Relaxed surfaces of MgO2Li2 (P42/nmc)

Miller indices refer to the conventional cell with roughly a = 3.2 Å, c = 9.2 Å. A slab's termination, or an adsorbate's site, needn't be the most stable one. Unless it was free, the lattice is the bulk crystal's, which may come from another functional.

A (001) slab (8 Li, 4 Mg and 8 O atoms), relaxed in r2SCAN:
20
Lattice="3.2166 0 0 0 3.2166 0 0 0 32.4684" pbc="T T F"
Li 1.608 1.608 7.406
O 1.608 0 8.08
Mg 0 0 9.232
O 0 1.608 10.439
Li 1.608 1.608 11.301
Li 0 0 11.83
O 1.608 0 12.69
Mg 1.608 1.608 13.9
O 0 1.608 15.109
Li 0 0 15.97
Li 1.608 1.608 16.499
O 1.608 0 17.36
Mg 0 0 18.569
O 0 1.608 19.778
Li 1.608 1.608 20.639
Li 0 0 21.168
O 1.608 0 22.029
Mg 1.608 1.608 23.237
O 0 1.608 24.388
Li 0 0 25.062

A (102) slab (16 Li, 8 Mg and 16 O atoms), relaxed in r2SCAN:
40
Lattice="3.2166 0 0 0 11.3397 0 0 0 23.8905" pbc="T T F"
Li 1.608 1.112 7.001
Li 1.608 6.762 7.581
O 0 2.031 7.712
Mg 0 9.46 7.658
O 1.608 10.573 7.785
O 0 7.616 8.059
O 1.608 4.997 8.251
Mg 1.608 3.102 8.468
Li 0 5.567 8.513
Li 0 0.513 8.65
Li 1.608 10.389 9.765
Mg 0 7.64 10.072
Li 1.608 5.115 10.164
O 0 0.095 10.422
O 1.608 3.025 10.547
O 1.608 8.742 10.639
O 0 5.816 10.788
Mg 1.608 1.163 11.145
Li 0 3.74 11.071
Li 0 9.863 11.411
Li 1.608 8.45 12.479
Mg 0 5.81 12.745
Li 1.608 3.232 12.819
O 1.608 1.157 13.102
O 0 3.948 13.344
O 0 9.57 13.252
O 1.608 6.877 13.468
Li 0 1.858 13.727
Mg 1.608 10.672 13.819
Li 0 7.923 14.125
Li 1.608 6.46 15.241
Li 1.608 1.406 15.377
Mg 0 3.871 15.422
O 0 1.975 15.639
O 1.608 10.696 15.832
O 0 7.739 16.105
O 1.608 4.942 16.179
Mg 1.608 8.853 16.233
Li 0 0.21 16.309
Li 0 5.861 16.89

A (101) slab (16 Li, 8 Mg and 16 O atoms), relaxed in r2SCAN:
40
Lattice="3.2166 0 0 0 9.8766 0 0 0 26.485" pbc="T T F"
O 1.608 1.114 7.419
Mg 0 9.866 7.538
Li 0 2.48 7.708
Li 1.608 7.237 8.154
O 0 8.17 8.379
O 1.608 5.667 9.245
Li 1.608 1.541 9.27
Li 0 6.337 9.387
O 0 2.749 9.573
Mg 1.608 3.955 10.094
Mg 0 8.796 10.298
O 1.608 0.142 10.516
Li 0 1.451 10.953
Li 1.608 6.37 11.071
O 0 7.203 11.445
O 1.608 4.479 12.059
Li 1.608 0.378 12.373
Li 0 5.325 12.362
O 0 1.662 12.777
Mg 1.608 2.833 13.156
Mg 0 7.791 13.329
O 1.608 8.963 13.708
Li 0 0.37 14.113
Li 1.608 5.299 14.123
O 0 6.146 14.427
O 1.608 3.422 15.04
Li 0 4.255 15.414
Li 1.608 9.174 15.532
O 0 0.606 15.97
Mg 1.608 1.828 16.187
Mg 0 6.67 16.391
O 1.608 7.876 16.912
Li 1.608 4.288 17.098
O 0 4.957 17.24
Li 0 9.084 17.215
O 1.608 2.454 18.106
Li 0 3.387 18.331
Li 1.608 8.145 18.777
Mg 1.608 0.759 18.947
O 0 9.51 19.066

A (203) slab (32 Li, 16 Mg and 32 O atoms), relaxed in r2SCAN:
80
Lattice="3.2166 0 0 0 21.022 0 0 0 25.9931" pbc="T T F"
Li 1.608 1.38 6.99
Li 0 5.516 6.959
O 0 2.391 7.581
O 1.608 5.324 7.59
Mg 0 19.525 8.012
O 1.608 20.66 8.001
Mg 1.608 3.512 8.244
Li 1.608 16.825 8.243
Li 1.608 11.155 8.396
O 0 17.738 8.605
Li 0 0.999 8.705
O 0 12.157 8.993
O 1.608 15.166 9.143
Li 0 15.755 9.327
Li 1.608 5.875 9.36
Mg 0 8.262 9.352
O 1.608 9.389 9.392
Mg 1.608 13.311 9.606
Li 1.608 20.733 9.98
O 0 6.539 10.129
Li 0 10.75 10.101
O 1.608 3.73 10.264
O 0 0.835 10.522
Li 0 4.589 10.567
Mg 0 18.009 10.6
Li 1.608 15.525 11.029
O 1.608 19.186 11.004
Mg 1.608 1.973 11.126
Li 1.608 9.434 11.388
O 0 16.307 11.555
Li 0 20.369 11.635
O 1.608 13.513 11.675
O 0 10.583 11.917
Mg 0 6.803 12.063
Li 0 14.29 12.11
Li 1.608 4.247 12.385
O 1.608 7.952 12.526
Mg 1.608 11.733 12.492
O 0 5.012 12.907
Li 1.608 19.132 12.881
O 1.608 2.264 13.086
Li 0 9.166 13.112
Mg 0 16.566 13.502
O 0 20.346 13.467
Li 0 3.029 13.609
Mg 1.608 0.473 13.93
Li 1.608 14.009 13.883
O 1.608 17.715 14.076
O 0 14.785 14.318
Li 1.608 7.929 14.358
O 1.608 11.991 14.438
Li 0 18.864 14.605
Mg 0 5.304 14.867
O 0 9.112 14.989
Li 0 12.773 14.965
Li 1.608 2.688 15.427
Mg 1.608 10.289 15.393
O 1.608 6.441 15.471
O 0 3.546 15.729
O 1.608 0.737 15.864
Li 1.608 17.548 15.892
Li 0 7.565 16.013
Mg 0 14.987 16.387
Li 0 1.402 16.634
O 0 18.909 16.601
Mg 1.608 20.036 16.641
Li 1.608 12.544 16.666
O 0 13.132 16.85
O 1.608 16.141 17
Li 1.608 6.277 17.288
O 1.608 10.56 17.388
Li 0 17.144 17.597
Mg 0 3.764 17.749
Li 0 11.474 17.75
O 0 7.639 17.992
Mg 1.608 8.773 17.982
O 0 1.953 18.403
O 1.608 4.886 18.412
Li 1.608 1.761 19.034
Li 0 5.896 19.004

A (102) slab (32 Li, 16 Mg and 32 O atoms), relaxed in r2SCAN:
80
Lattice="6.4333 0 0 0 11.3397 0 0 0 25.9405" pbc="T T F"
Li 4.797 1.174 8.104
Li 6.381 3.996 8.149
Li 3.229 4.312 8.457
Mg 3.225 9.476 8.604
Li 1.721 6.657 8.697
Li 4.727 6.674 8.722
Mg 0.004 9.351 8.677
O 4.86 10.545 8.724
O 6.321 2.169 8.832
O 3.3 2.215 8.891
O 1.59 10.45 8.902
O 1.51 4.755 9.021
O 3.224 7.656 9.04
O 4.9 4.814 9.095
O 0.005 7.494 9.136
Li 0.175 0.448 9.446
Li 2.977 0.52 9.528
Mg 1.581 2.855 9.627
Li 0.009 5.608 9.691
Mg 4.832 2.972 9.811
Li 4.818 10.431 10.69
Li 1.607 10.343 10.789
Mg 3.212 7.629 11.035
Li 1.73 5.082 11.054
Li 4.727 5.153 11.127
Mg 0.008 7.669 11.127
O 0.01 0.125 11.392
O 3.194 0.119 11.412
O 1.607 3.002 11.626
O 4.829 3.054 11.737
O 0.017 5.781 11.705
O 1.615 8.716 11.694
O 4.824 8.757 11.652
O 3.206 5.844 11.841
Li 0.029 3.806 12.135
Mg 1.593 1.124 12.224
Mg 4.824 1.119 12.166
Li 3.191 3.759 12.231
Li 3.244 9.852 12.412
Li 6.394 9.883 12.416
Li 1.647 8.429 13.525
Li 4.797 8.46 13.529
Li 4.85 3.214 13.71
Mg 0.015 5.849 13.717
Li 1.579 3.166 13.805
Mg 3.217 5.854 13.775
O 4.836 1.129 14.1
O 1.592 1.192 14.236
O 3.212 3.919 14.203
O 6.426 9.596 14.247
O 0.001 3.971 14.315
O 3.217 9.556 14.288
O 1.599 6.847 14.548
O 4.848 6.854 14.528
Li 3.315 1.819 14.813
Mg 1.601 10.644 14.813
Li 6.311 1.891 14.887
Mg 4.829 10.683 14.905
Li 0.002 7.97 15.151
Li 3.223 7.881 15.251
Mg 3.209 4 16.13
Li 1.599 1.365 16.25
Mg 0.028 4.118 16.314
Li 5.065 6.453 16.413
Li 1.433 6.524 16.494
O 3.141 2.158 16.846
O 1.603 10.818 16.805
O 0.098 2.218 16.919
O 4.818 10.656 16.9
O 4.742 4.757 17.049
O 0.018 7.862 17.039
O 1.72 4.803 17.108
Li 3.315 0.299 17.219
Li 6.321 0.316 17.243
O 3.182 7.768 17.217
Mg 4.817 8.836 17.337
Mg 1.605 8.961 17.264
Li 4.812 2.661 17.483
Li 1.66 2.977 17.791
Li 3.245 5.799 17.837
